Relaxed crystal structures

ScAl3O6 (R3), relaxed in r2SCAN:
{"group": "R3", "cell": {"a": 4.912, "c": 13.223}, "sites": [["Sc", "3a", 0, 0, 0.355], ["Al", "3a", 0, 0, 0.1429], ["Al", "3a", 0, 0, 0.6368], ["Al", "3a", 0, 0, 0.8419], ["O", "9b", 0.3106, -0.0087, 0.2367], ["O", "9b", 0.6904, 0.9617, 0.7417]]}

YSc4N5 (R-3m), relaxed in r2SCAN:
{"group": "R-3m", "cell": {"a": 3.239, "c": 39.678}, "sites": [["Y", "3a", 0, 0, 0], ["Sc", "6c", 0, 0, 0.1991], ["Sc", "6c", 0, 0, 0.4026], ["N", "6c", 0, 0, 0.1017], ["N", "6c", 0, 0, 0.2966], ["N", "3b", 0, 0, 0.5]]}

CoScO3 (Pnma), relaxed in r2SCAN:
{"group": "Pbnm", "cell": {"a": 4.897, "b": 5.275, "c": 7.136}, "sites": [["Sc", "4c", 0.9713, 0.0814, 0.25], ["Co", "4b", 0.5, 0, 0], ["O", "4c", 0.1296, 0.4515, 0.25], ["O", "8d", 0.6837, 0.3078, 0.0639]]}

ScGaO3 (Pnma), relaxed in r2SCAN:
{"group": "Pbnm", "cell": {"a": 5.014, "b": 5.335, "c": 7.482}, "sites": [["Sc", "4c", 0.9748, 0.0703, 0.25], ["Ga", "4b", 0.5, 0, 0], ["O", "4c", 0.139, 0.4407, 0.25], ["O", "8d", 0.6873, 0.3089, 0.0707]]}

Y2Pt2O7 (Fd-3m), relaxed in r2SCAN:
{"group": "Fd-3m", "origin": 2, "cell": {"a": 10.185}, "sites": [["Y", "16d", 0.5, 0.5, 0.5], ["Pt", "16c", 0, 0, 0], ["O", "48f", 0.3398, 0.125, 0.125], ["O", "8b", 0.375, 0.375, 0.375]]}

YSc3C3 (R3c), relaxed in r2SCAN:
{"group": "R3c", "cell": {"a": 10.533, "c": 6.306}, "sites": [["Y", "6a", 0, 0, 0.12], ["Sc", "18b", 0.8679, 0.2234, 0.636], ["C", "18b", 0.8219, 0.0338, 0.4254]]}

Sc4C3 (I-43d), relaxed in r2SCAN:
{"group": "I-43d", "cell": {"a": 7.203}, "sites": [["Sc", "16c", 0.0492, 0.0492, 0.0492], ["C", "12a", 0.375, 0, 0.25]]}
